Relaxed structures: amorphous SiO2/HfO2 with an oxide layer of 50% Tc and 50% Ti

Each slab has the added oxide between SiO2 below and HfO2 above. Learned potentials melted, quenched and relaxed it. DFT then relaxed only its middle, for up to 12 steps.

A slab (Hf24O118Si24Tc4Ti4), relaxed in r2SCAN:
174
Lattice="10.5 0 0 0 10.5 0 0 0 31" pbc="T T F"
O 8.393 4.509 5.306
O 8.244 7.063 5.296
O 7.973 9.884 5.381
O 0.347 5.81 5.517
O 7.394 2.097 5.648
O 5.726 4.216 5.781
O 3.001 4.612 5.81
Si 9.213 5.822 5.832
O 9.852 1.128 5.984
Si 7.237 3.66 6.085
Si 8.273 8.459 6.138
Si 8.248 0.815 6.157
O 0.649 3.451 6.228
Si 1.443 4.853 6.321
O 4.195 2.248 6.417
Si 4.308 3.884 6.504
O 9.821 8.393 6.574
Si 0.405 1.994 6.865
O 1.873 1.411 7.115
O 1.326 9.439 7.384
Si 3.43 1.327 7.505
O 9.158 5.789 7.459
O 7.431 8.527 7.553
O 3.8 10.243 7.609
O 7.784 0.582 7.711
O 7.485 3.846 7.698
O 1.698 5.361 7.851
Si 0.031 8.687 7.977
O 4.382 4.26 8.108
O 3.086 7.684 8.172
Si 2.68 9.255 8.232
O 10.147 2.132 8.26
Si 8.338 4.94 8.556
Si 7.905 9.722 8.591
Si 1.965 6.646 8.79
O 0.535 7.417 8.847
O 9.495 9.501 8.921
O 3.798 1.893 8.977
O 7.253 5.813 9.335
Si 4.426 3.297 9.414
O 9.427 4.287 9.543
Si 9.668 2.695 9.717
O 5.936 3.003 9.845
O 2.546 9.756 9.79
O 7.127 9.506 9.974
O 2.506 6.25 10.248
O 8.283 2.179 10.445
O 3.635 3.956 10.652
O 0.331 2.412 10.786
Si 6.753 5.858 10.87
O 5.149 6.084 10.901
Si 6.951 2.888 11.08
Si 3.635 5.508 11.144
Si 2.84 10.301 11.284
Si 7.279 8.762 11.424
O 3.949 0.997 11.497
O 7.53 7.157 11.453
O 7.178 4.44 11.595
O 1.454 0.344 11.899
O 5.888 8.978 12.138
Si 0.589 1.665 12.188
O 3.336 9.091 12.236
O 8.473 9.475 12.226
O 6.284 1.996 12.268
O 3.267 5.621 12.691
Si 4.831 1.464 12.799
O 9.747 1.151 12.918
O 1.307 2.712 13.189
Si 4.678 9.147 13.164
Si 9.081 10.293 13.461
O 4.102 2.613 13.687
O 4.893 0.154 13.768
O 1.833 7.468 14.205
O 5.38 5.274 14.337
O 4.606 7.994 14.257
O 10.046 9.302 14.307
Ti 2.511 2.953 14.489
Hf 3.489 6.374 14.483
O 7.959 0.276 14.556
O 8.126 5.513 14.96
O 2.387 4.662 15.26
Ti 0.726 8.267 15.251
Tc 6.656 4.853 15.434
O 6.759 3.183 15.521
O 2.154 1.749 15.785
O 7.589 8.644 15.924
O 1.651 9.373 16.323
O 9.593 0.824 16.425
Tc 8.052 10.225 16.364
O 0.927 6.931 16.707
O 4.757 9.458 16.671
O 3.627 6.745 16.761
O 6.08 5.542 16.943
O 6.703 0.593 16.978
O 0.281 3.436 16.954
Hf 0.764 1.55 17.183
Hf 1.428 4.966 17.156
O 4.449 1.717 17.351
Hf 2.279 8.04 17.725
O 8.319 4.173 17.754
O 3.239 4.467 17.83
Tc 4.698 0.068 17.919
O 8.744 9.582 17.95
Ti 4.669 5.94 18.255
O 3.07 9.953 18.469
Ti 3.743 2.925 18.824
O 0.586 0.334 18.926
O 1.907 2.405 18.89
O 0.863 8.146 19.145
O 5.207 4.149 19.2
O 0.912 5.284 19.188
O 5.974 6.846 19.228
O 5.828 10.021 19.156
O 7.196 2.148 19.264
Tc 8.211 3.513 19.288
O 3.462 7.071 19.281
Hf 9.739 9.512 19.664
O 9.791 2.946 19.764
O 4.09 1.356 19.854
O 9.048 7.561 20.244
Hf 2.142 0.4 20.348
O 7.674 4.758 20.396
Hf 1.153 3.599 20.627
O 3.166 3.838 20.634
Hf 0.465 6.758 20.59
O 8.275 10.454 20.651
Hf 7.191 6.99 20.823
Hf 6.46 0.223 21.032
O 3.349 9.429 21.078
Hf 5.07 3.908 21.238
Hf 3.932 7.612 21.247
O 0.612 9.603 21.293
O 1.414 1.83 21.584
O 6 2.127 21.604
O 5.477 5.827 21.579
O 6.136 8.746 21.637
O 0.334 5.069 21.678
O 2.196 6.815 21.711
O 7.764 6.48 22.664
O 10.184 7.402 22.802
O 9.642 3.276 23.162
O 4.474 3.799 23.214
O 7.105 0.418 23.323
O 7.002 3.865 23.332
O 4.541 7.269 23.338
Hf 0.399 9.329 23.288
O 4.491 0.42 23.374
O 9.812 0.522 23.351
Hf 1.05 5.888 23.539
O 1.72 3.892 23.557
Hf 5.981 2.146 23.709
Hf 6.087 5.679 23.739
Hf 0.649 2.09 23.816
O 1.792 0.233 23.881
O 1.813 7.837 24.087
Hf 5.888 9.359 24.052
Hf 8.663 7.101 24.411
O 6.687 7.628 24.541
Hf 8.574 3.793 24.735
O 9.966 5.525 24.747
O 9.402 9 24.85
Hf 8.442 0.479 24.888
Hf 3.268 3.895 24.859
Hf 3.367 0.616 25.02
Hf 3.508 7.242 24.996
O 4.614 2.216 25.25
O 7.335 2.232 25.218
O 7.536 5.467 25.237
O 4.693 5.507 25.258
O 2.238 5.651 25.3
O 9.81 2.149 25.369
O 2.137 2.225 25.422
O 4.069 9.197 25.445
O 6.825 10.036 25.627

A slab (Hf24O118Si24Tc4Ti4), relaxed in r2SCAN:
174
Lattice="10.5 0 0 0 10.5 0 0 0 31" pbc="T T F"
O 4.413 2.258 5.394
O 3.94 5.146 5.444
O 2.058 3.404 5.583
O 4.41 7.723 5.698
O 5.436 10.142 5.785
O 2.868 0.084 5.854
Si 3.628 3.621 5.928
O 1.858 6.798 5.853
O 9.622 7.086 5.902
Si 4.308 0.776 6.142
O 0.536 1.276 6.091
O 7.02 7.79 6.06
Si 3.434 6.524 6.18
Si 5.616 8.594 6.349
O 0.703 9.109 6.272
O 10.113 3.799 6.423
Si 0.883 2.815 6.512
O 7.891 5.193 6.532
Si 0.564 7.515 6.53
Si 1.424 10.497 6.591
Si 8.194 6.815 6.653
O 8.135 2.381 7.244
Si 8.693 3.921 7.197
O 3.928 3.719 7.517
O 4.317 1.161 7.734
O 3.536 6.479 7.79
O 1.507 2.741 8.028
O 5.439 8.671 7.966
O 0.491 7.145 8.126
O 1.609 0.13 8.213
O 8.406 7.182 8.234
O 6.822 0.281 8.262
Si 7.302 1.797 8.528
Si 4.563 2.6 8.471
O 6.127 2.892 8.569
O 8.848 4.271 8.757
Si 1.221 1.483 9.015
Si 6.03 9.64 9.116
O 10.132 1.551 9.213
Si 9.74 7.282 9.172
Si 3.653 6.52 9.397
O 5.25 6.539 9.825
O 9.651 8.735 9.891
O 4.114 2.521 9.984
O 3.041 5.166 10.044
O 7.818 1.668 10.057
O 2.834 7.765 10.098
Si 8.821 4.687 10.322
O 9.711 6.078 10.29
O 1.854 1.545 10.488
O 6.378 9.267 10.536
Si 9.344 1.775 10.614
O 7.31 5.049 10.809
O 9.447 3.358 11.094
Si 3.179 2.119 11.247
Si 5.999 5.951 11.18
Si 9.845 9.311 11.437
O 9.801 0.469 11.489
Si 3.228 5.031 11.676
Si 2.29 7.903 11.679
O 0.785 8.591 11.8
O 3.92 0.933 12.022
O 2.816 3.497 12.045
O 4.837 5.146 11.97
O 6.482 7.204 12.079
Si 6.825 8.765 12.112
O 2.41 6.346 12.245
O 8.423 8.936 12.17
O 3.343 8.88 12.394
O 5.795 9.693 12.887
Si 4.202 10.133 13.014
O 10.088 9.007 14.449
O 3.852 0.016 14.478
O 9.459 1.113 14.926
O 7.079 4.9 15.023
O 7.367 9.742 15.22
O 0.177 3.891 15.333
Tc 10.235 10.266 15.575
O 1.434 0.111 15.655
O 5.49 7.81 15.757
O 4.665 5.277 15.987
Tc 6.099 4.506 16.332
Ti 3.368 10.214 16.291
O 5.609 2.8 16.414
Tc 6.628 8.838 16.439
O 8.02 7.575 16.626
O 8.336 3.314 16.731
Tc 10.029 3.467 16.836
O 2.876 8.587 16.769
O 5.298 10.204 16.858
O 9.574 9.761 17.121
O 0.182 1.998 17.372
O 3.22 0.978 17.525
O 6.66 5.093 17.902
O 0.265 7.492 17.874
O 10.425 4.746 18
Hf 5.07 1.619 18.05
Ti 9.106 7.909 18.129
O 3.258 5.775 18.201
Hf 2.375 7.486 18.335
O 6.994 8.995 18.276
O 6.897 1.325 18.644
O 4.703 3.159 19.379
O 8.645 6.492 19.6
O 3.97 8.321 19.558
O 9.063 9.017 19.755
Hf 7.263 10.333 19.843
O 4.855 0.452 19.898
O 1.659 3.7 19.85
O 8.707 3.838 19.885
O 1.562 8.923 19.86
O 9.04 0.909 20.028
Hf 3.386 4.864 19.98
Hf 7.042 5.037 20.039
O 1.576 6.266 19.964
O 1.653 0.767 20.083
Hf 10.485 4.849 20.115
O 5.211 5.907 20.119
Ti 3.197 10.039 20.405
Ti 0.032 10.237 20.499
O 6.757 8.643 21.109
Hf 5.08 2.173 21.283
O 6.719 3.453 21.305
Hf 4.977 7.56 21.259
Hf 1.708 2.35 21.4
Hf 8.623 2.394 21.357
Hf 8.624 7.628 21.372
Hf 1.589 7.584 21.483
O 3.493 3.432 21.616
O 10.422 3.449 21.634
O 6.936 0.941 21.703
O 3.323 6.234 21.786
O 7.157 6.159 21.785
O 10.312 6.238 21.774
O 10.399 8.835 21.784
O 3.324 8.855 21.839
O 3.389 0.914 21.854
O 10.484 0.952 21.926
O 1.65 2.099 23.492
O 5.152 2.097 23.489
O 8.652 2.097 23.489
O 1.65 7.35 23.499
O 5.15 7.348 23.494
O 8.655 7.346 23.497
O 1.653 4.824 23.692
O 5.152 4.823 23.69
O 8.654 4.821 23.689
O 1.653 10.072 23.689
O 5.153 10.071 23.686
O 8.657 10.07 23.689
Hf 3.403 0.686 23.974
Hf 6.905 0.684 23.974
Hf 10.404 0.686 23.976
Hf 3.402 5.938 23.982
Hf 6.904 5.935 23.98
Hf 10.403 5.938 23.983
Hf 1.652 3.35 25.078
Hf 5.152 3.348 25.075
Hf 8.653 3.348 25.076
Hf 1.653 8.602 25.082
Hf 5.154 8.601 25.078
Hf 8.655 8.6 25.08
O 3.405 2.055 25.445
O 6.903 2.055 25.443
O 10.4 2.054 25.448
O 6.901 7.307 25.449
O 3.402 4.496 25.505
O 6.903 4.496 25.503
O 10.403 4.495 25.505
O 3.408 7.306 25.454
O 10.401 7.304 25.457
O 3.402 9.748 25.502
O 6.905 9.748 25.501
O 10.405 9.746 25.505

A slab (Hf24O118Si24Tc4Ti4), relaxed in r2SCAN:
174
Lattice="10.5 0 0 0 10.5 0 0 0 31" pbc="T T F"
O 0.461 9.756 5.334
O 0.655 1.933 5.439
O 9.621 7.134 5.529
O 3.019 0.403 5.766
O 9.746 4.379 5.833
Si 1.363 0.512 5.943
Si 9.87 8.713 6.027
O 8.379 9.39 6.017
Si 10.28 2.947 6.424
O 5.738 10.232 6.446
Si 9.252 5.818 6.476
Si 4.124 10.233 6.824
O 7.651 5.815 6.882
O 3.642 8.702 6.884
O 8.962 2.128 6.962
O 4.944 6.432 6.96
Si 7.14 9.61 7.074
O 2.16 6.698 7.423
O 0.056 8.493 7.48
O 1.25 0.537 7.559
Si 3.674 7.267 7.595
O 0.745 3.134 7.739
Si 6.43 6.566 7.674
O 6.796 8.162 7.738
O 10.139 5.967 7.833
Si 0.728 7.141 8.075
O 7.773 0.113 8.188
O 4.055 0.388 8.317
Si 8.644 1.46 8.414
Si 0.999 1.764 8.596
O 10.042 1.363 9.249
O 7.661 2.449 9.195
O 6.143 5.999 9.196
O 3.961 7.389 9.19
O 2.217 1.794 9.625
O 1 7.491 9.639
Si 3.289 0.558 9.74
O 2.506 9.685 10.056
Si 5.033 6.692 10.184
Si 7.335 2.768 10.717
Si 1.421 8.665 10.662
O 5.765 3.125 10.811
O 4.261 0.966 10.964
O 5.789 7.851 11.049
O 4.223 5.653 11.106
O 0.121 9.531 11.118
O 8.255 4 11.163
O 7.583 1.492 11.714
O 7.917 6.518 11.708
Si 4.746 2.3 11.765
O 8.146 9.053 11.879
O 1.7 4.909 11.957
Si 7.074 7.839 12.029
O 2.028 7.983 12.03
O 3.556 3.284 12.134
Si 3.319 4.884 12.212
Si 8.3 5.096 12.335
Si 9.61 9.536 12.38
O 9.824 5.157 12.864
O 0.354 2.71 13.086
Si 0.674 4.297 13.055
O 9.566 0.371 13.243
O 5.505 1.929 13.152
Si 7.035 1.4 13.253
O 10.322 8.436 13.428
Si 1.485 8.293 13.515
O 7.304 4.766 13.561
O 6.524 7.894 13.565
O 3.6 5.474 13.678
O 6.882 10.455 13.925
O 8.006 2.262 14.241
O 2.193 9.577 14.182
Ti 9.971 1.786 14.407
O 1.273 4.525 14.558
Si 6.952 9.028 14.626
O 1.422 7.141 14.666
Ti 8.047 4.117 15.138
Ti 2.529 5.629 15.244
O 8.385 8.748 15.289
O 9.195 5.699 15.49
O 0.402 0.943 15.72
O 9.669 3.295 15.65
Hf 9.951 7.618 15.673
O 3.2 1.308 15.822
O 4.165 6.836 15.753
O 5.968 9.138 15.943
Ti 2.098 10.069 15.976
O 3.515 3.922 16.265
O 6.75 6.708 16.467
O 0.553 9.129 16.508
O 7.073 3.811 16.572
O 1.687 5.653 16.866
Tc 5.294 7.402 16.901
Tc 2.868 2.537 17.039
Hf 10.361 4.804 16.992
O 3.145 8.93 16.983
O 1.25 3.061 17.3
O 8.48 1.239 17.384
O 9.849 6.875 17.534
Hf 6.978 10.228 17.671
Hf 10.307 0.299 17.756
O 1.935 0.517 17.808
O 5.965 1.406 17.94
O 8.834 9.346 18.056
O 5.418 8.835 18.171
Hf 7.717 2.88 18.283
O 9.267 4.046 18.441
O 4.94 6.518 18.371
O 3.666 2.508 18.57
Hf 2.723 9.394 18.889
O 5.857 4.014 19.04
Hf 9.404 7.856 19.323
O 0.793 9.151 19.447
O 10.384 1.125 19.546
O 3.175 5.113 19.515
O 7.584 7.205 19.582
O 6.72 10.011 19.653
O 0.345 6.301 19.788
O 3.898 0.234 19.891
Hf 5.26 1.695 19.865
Hf 5.841 7.983 20.039
Tc 4.678 4.739 20.139
O 7.254 1.951 20.16
O 3.694 8.312 20.369
O 9.062 9.245 20.919
Hf 0.153 0.043 21.132
O 4.442 3.348 21.126
O 5.334 6.056 21.081
O 0.455 3.969 21.207
Tc 0.406 5.624 21.397
Hf 7.46 0.102 21.46
O 5.912 8.941 21.75
O 2.085 0.067 21.845
Hf 3.977 9.799 21.814
O 5.464 0.907 21.854
O 1.956 6.225 21.938
O 9.341 6.22 21.916
O 9.133 1.046 22.009
O 0.371 2.723 23.61
O 3.868 2.724 23.607
O 7.37 2.725 23.608
O 0.374 7.976 23.604
O 3.872 7.974 23.605
O 7.374 7.976 23.605
O 0.371 0.196 23.804
O 3.87 0.197 23.8
O 7.373 0.199 23.802
O 0.368 5.448 23.804
O 3.872 5.448 23.803
O 7.369 5.447 23.802
Hf 2.12 1.311 24.092
Hf 5.622 1.312 24.09
Hf 9.122 1.313 24.093
Hf 2.12 6.561 24.088
Hf 5.621 6.563 24.089
Hf 9.118 6.561 24.09
Hf 0.369 3.975 25.194
Hf 3.87 3.975 25.192
Hf 7.368 3.975 25.192
Hf 0.371 9.223 25.191
Hf 3.87 9.226 25.19
Hf 7.372 9.226 25.19
O 2.121 2.68 25.565
O 5.62 2.679 25.562
O 9.122 2.681 25.565
O 2.12 5.121 25.615
O 5.62 5.121 25.617
O 9.117 5.121 25.618
O 2.12 7.93 25.559
O 5.623 7.931 25.56
O 9.121 7.93 25.561
O 2.121 10.371 25.617
O 5.62 10.371 25.614
O 9.12 10.372 25.619

A slab (Hf24O118Si24Tc4Ti4), relaxed in r2SCAN:
174
Lattice="10.5 0 0 0 10.5 0 0 0 31" pbc="T T F"
O 3.448 8.718 5.304
O 6.03 9.548 5.433
O 0.634 7.739 5.458
O 8.596 8.468 5.792
O 4.009 0.845 5.9
Si 2.166 7.961 6.029
Si 4.506 9.771 6.015
O 7.993 0.663 6.065
O 9.42 3.087 6.184
Si 7.485 9.611 6.206
O 9.349 5.873 6.275
O 2.666 6.396 6.256
Si 9.773 7.464 6.348
O 10.472 0.589 6.449
O 3.148 3.468 6.367
Si 9.185 1.55 6.743
Si 3.411 1.947 6.963
Si 9.834 4.478 6.989
Si 2.521 4.906 6.964
O 0.948 4.583 7.138
O 1.863 9.152 7.144
Si 1.078 0.036 7.505
O 2.069 1.305 7.621
O 4.611 9.432 7.613
O 7.209 9.273 7.769
O 10.144 7.732 7.925
O 8.902 1.745 8.343
O 4.399 2.02 8.26
O 3.348 5.159 8.321
O 9.188 4.302 8.477
Si 5.838 8.989 8.567
O 0.243 10.16 8.845
O 5.655 7.423 8.956
Si 10.402 8.624 9.255
Si 9.091 2.962 9.413
Si 3.976 1.999 9.824
Si 3.268 4.946 9.905
O 5.907 9.825 9.944
O 3.235 3.375 10.226
O 1.139 8.229 10.248
O 9.067 8.47 10.158
O 10.452 2.784 10.297
O 2.987 0.811 10.364
O 1.868 5.533 10.404
Si 5.763 6.698 10.402
O 7.883 3.011 10.506
O 7.208 5.983 10.492
O 4.547 5.658 10.594
O 5.312 1.906 10.713
O 9.819 5.662 11.076
Si 6.173 9.387 11.486
Si 0.848 5.576 11.642
O 5.7 7.838 11.574
Si 8.315 5.857 11.668
Si 8.9 8.63 11.773
Si 2.554 0.707 11.944
Si 0.216 2.72 11.913
Si 1.226 8.47 11.869
O 7.704 9.673 11.947
Si 7.842 3.053 12.155
O 1.171 1.472 12.252
Si 5.267 1.473 12.275
O 2.348 9.596 12.253
O 0.884 4.138 12.419
O 10.311 9.112 12.378
O 1.292 6.936 12.473
O 8.42 7.25 12.483
O 5.399 10.371 12.473
O 9.277 2.451 12.634
O 7.842 4.622 12.598
O 3.701 1.568 12.784
O 6.548 2.316 12.835
O 7.865 0.612 14.942
O 6.667 8.629 14.926
O 8.951 5.086 15.609
Tc 7.749 9.635 15.726
O 9.271 8.918 15.759
O 4.949 0.676 15.941
O 3.062 2.545 16.465
Tc 3.736 1.112 17.017
O 0.433 6.215 17.073
O 2.557 10.314 17.096
Tc 9.464 5.195 17.184
O 10.351 3.572 17.32
O 7.216 9.903 17.478
O 7.884 4.092 17.921
O 8.293 6.477 17.856
O 9.578 0.356 18.465
O 5.572 8.015 18.518
O 4.462 1.347 18.606
O 1.31 1.521 18.642
O 7.11 1.601 18.715
O 2.342 4.585 18.772
O 2.663 8.224 18.762
Ti 0.96 3.249 18.893
Hf 1.419 6.551 18.928
Hf 1.41 9.942 18.925
Tc 8.017 0.136 19.049
O 5.323 4.724 19.029
O 0.16 8.227 19.003
Ti 6.774 3.514 19.102
Ti 7.013 7.235 19.118
O 10.277 5.08 19.19
O 8.044 8.805 19.543
Ti 3.811 4.48 20.106
Hf 4.214 8.28 20.132
O 3.27 6.351 20.281
O 2.949 10.236 20.284
O 2.957 2.777 20.414
O 7.977 3.622 20.54
O 0.393 3.156 20.721
O 8.56 6.545 20.723
O 5.974 6.973 20.677
O 5.477 9.956 20.744
O 8.116 0.426 20.806
Hf 4.397 1.257 20.837
O 5.489 2.987 20.76
O 0.451 10 20.767
O 0.718 6.569 20.921
Hf 9.894 8.237 20.988
Hf 9.721 4.824 21.155
O 3.12 4.659 22.047
O 3.109 8.279 22
Hf 1.827 2.938 22.221
Hf 6.863 3.359 22.284
Hf 2.212 6.466 22.299
Hf 7.159 6.635 22.309
O 8.322 8.534 22.265
Hf 6.841 9.918 22.294
Hf 1.843 10.092 22.258
O 3.204 1.229 22.433
O 6.065 1.343 22.666
O 0.636 4.778 22.745
O 8.331 4.849 22.654
O 5.817 4.95 22.733
O 0.595 8.348 22.741
O 0.69 1.298 22.797
O 5.856 8.278 22.848
O 1.796 3.088 24.405
O 7.045 3.077 24.406
O 1.798 6.576 24.399
O 7.047 6.58 24.403
O 1.798 10.079 24.404
O 7.048 10.074 24.405
O 4.52 3.077 24.598
O 9.768 3.082 24.596
O 4.522 6.577 24.596
O 9.771 6.58 24.593
O 4.522 10.076 24.596
O 9.773 10.082 24.598
Hf 0.386 1.333 24.888
Hf 5.637 1.327 24.889
Hf 0.389 4.831 24.886
Hf 5.637 4.828 24.888
Hf 0.389 8.328 24.884
Hf 5.64 8.326 24.889
Hf 3.052 3.079 25.987
Hf 8.302 3.079 25.989
Hf 3.053 6.576 25.984
Hf 8.305 6.577 25.986
Hf 3.053 10.076 25.986
Hf 8.303 10.077 25.987
O 1.759 1.334 26.358
O 4.199 1.325 26.411
O 7.009 1.328 26.359
O 9.45 1.33 26.414
O 1.76 4.834 26.361
O 4.202 4.827 26.412
O 7.012 4.831 26.359
O 9.453 4.829 26.411
O 1.761 8.328 26.355
O 4.202 8.326 26.412
O 7.012 8.329 26.362
O 9.453 8.327 26.408

A slab (Hf24O118Si24Tc4Ti4), relaxed in r2SCAN:
174
Lattice="10.5 0 0 0 10.5 0 0 0 31" pbc="T T F"
O 6.463 9.793 5.416
O 0.962 0.732 5.469
O 8.982 10.395 5.476
O 3.79 0.089 5.697
O 9.45 2.54 5.717
O 8.366 7.775 5.653
O 7.145 3.904 5.796
O 9.337 5.275 6.026
Si 7.912 9.303 5.995
Si 9.97 1.032 6.077
O 4.889 5.607 6.1
O 4.597 8.189 6.144
Si 2.286 0.317 6.333
O 4.737 3.018 6.34
Si 5.062 9.721 6.254
Si 8.681 3.822 6.364
Si 5.747 4.28 6.531
Si 9.066 6.73 6.708
Si 4.341 6.861 7.005
O 0.046 7.358 7.038
O 1.889 9.407 7.045
O 2.49 1.681 7.207
O 2.732 6.909 7.35
Si 3.699 2.698 7.529
Si 1.471 7.931 7.602
O 7.829 9.237 7.628
O 9.979 0.842 7.693
O 5.452 10.163 7.793
O 8.748 3.639 7.984
O 8.011 6.479 7.968
O 3.157 4.156 8.07
O 6.177 4.528 8.082
O 5.326 6.929 8.314
O 4.516 2.015 8.748
O 0.675 4.201 8.708
Si 6.609 5.971 8.689
Si 6.807 9.943 8.683
O 7.698 0.732 9.149
Si 9.336 0.761 9.18
Si 9.743 3.656 9.249
O 1.238 8.108 9.165
Si 2.151 4.232 9.33
O 9.783 2.158 9.89
O 9.886 9.925 9.945
O 6.438 9.116 10
O 2.469 2.887 10.182
Si 3.928 2.161 10.296
O 2.355 5.481 10.347
O 6.812 5.978 10.256
Si 0.271 8.618 10.338
O 9.303 4.713 10.374
O 9.866 7.344 10.799
O 3.637 0.752 11.025
O 4.076 8.412 11.015
O 4.871 3.048 11.32
Si 5.615 8.875 11.367
Si 9.664 5.863 11.451
O 1.335 8.995 11.482
Si 6.833 6.218 11.847
Si 2.119 5.55 11.967
Si 2.765 8.459 12.009
O 0.519 5.38 12.24
O 6.402 7.732 12.19
O 5.553 10.205 12.313
O 8.342 5.948 12.393
O 5.718 5.251 12.469
Si 4.048 0.295 12.556
Si 4.688 4.032 12.617
O 2.573 6.966 12.576
O 3.093 4.449 12.668
O 3.158 9.56 13.115
O 3.739 1.502 13.541
O 4.966 3.508 14.142
Ti 3.318 2.617 14.976
O 1.756 3.725 15.036
O 10.12 8.518 15.342
O 5.737 10.022 15.287
O 4.924 5.789 15.458
O 9.878 2.608 15.57
O 7.435 5.013 15.722
O 3.501 8.229 15.7
O 6.562 2.123 15.835
O 10.226 5.34 15.823
Ti 5.932 4.064 15.859
O 2.688 1.333 16.074
Tc 0.361 3.811 16.157
Tc 6.188 0.562 16.528
O 4.125 3.276 16.537
Tc 4.127 6.918 16.527
Tc 9.891 8.533 16.992
O 7.569 10.416 17.248
O 2.865 6.106 17.271
O 8.426 7.529 17.3
O 10.265 10.155 17.492
Hf 8.063 5.397 17.616
O 4.887 0.679 17.723
Ti 3.104 2.041 17.732
O 1.394 3.401 17.654
O 6.347 4.116 17.739
O 0.605 7.519 17.666
O 5.309 7.452 17.722
O 9.461 3.997 17.786
O 2.049 1.326 19.046
O 4.098 2.693 19.239
O 6.976 5.814 19.366
O 9.501 5.801 19.442
Hf 0.192 4.008 19.538
O 6.65 1.885 19.645
O 9.819 2.027 19.647
O 1.515 5.612 19.559
O 1.642 9.046 19.562
O 9.633 8.985 19.589
O 6.869 9.193 19.577
Hf 5.671 3.945 19.696
O 4.437 5.632 19.66
O 4.457 9.194 19.695
Hf 0.404 0.208 19.803
Hf 0.513 7.356 19.918
Hf 5.612 7.454 19.882
Ti 5.862 0.206 20.086
O 1.808 3.619 20.904
Hf 3.033 2.074 20.975
Hf 8.277 2.075 21.009
Hf 2.974 5.491 21.026
O 7.166 3.888 21.088
Hf 8.255 5.665 21.072
Hf 3.008 9.113 21.067
Hf 8.283 9.056 21.074
O 1.84 0.385 21.327
O 7.097 7.361 21.335
O 7.135 0.298 21.443
O 4.478 0.492 21.414
O 9.643 3.96 21.381
O 1.929 7.313 21.357
O 9.634 0.288 21.473
O 4.372 3.793 21.5
O 9.673 7.32 21.528
O 4.396 7.366 21.518
O 8.508 9.104 23.148
O 3.253 2.104 23.165
O 8.506 2.11 23.151
O 3.253 5.593 23.172
O 8.506 5.606 23.151
O 3.256 9.092 23.164
O 5.776 2.106 23.348
O 5.78 9.102 23.344
O 0.531 2.106 23.36
O 0.531 5.604 23.363
O 5.778 5.604 23.354
O 0.534 9.106 23.355
Hf 4.663 0.352 23.642
Hf 9.918 0.356 23.64
Hf 9.915 3.856 23.642
Hf 4.661 7.352 23.649
Hf 9.917 7.356 23.639
Hf 4.659 3.854 23.65
Hf 7.247 2.106 24.733
Hf 7.25 5.606 24.736
Hf 1.998 9.101 24.749
Hf 7.249 9.105 24.731
Hf 1.998 2.102 24.751
Hf 1.996 5.601 24.756
O 3.29 0.347 25.112
O 8.537 0.356 25.101
O 3.289 3.846 25.129
O 8.537 3.859 25.108
O 3.289 7.35 25.124
O 8.538 7.36 25.103
O 0.847 0.354 25.177
O 6.098 0.356 25.163
O 0.846 3.853 25.18
O 6.098 3.856 25.17
O 0.846 7.356 25.176
O 6.098 7.359 25.17
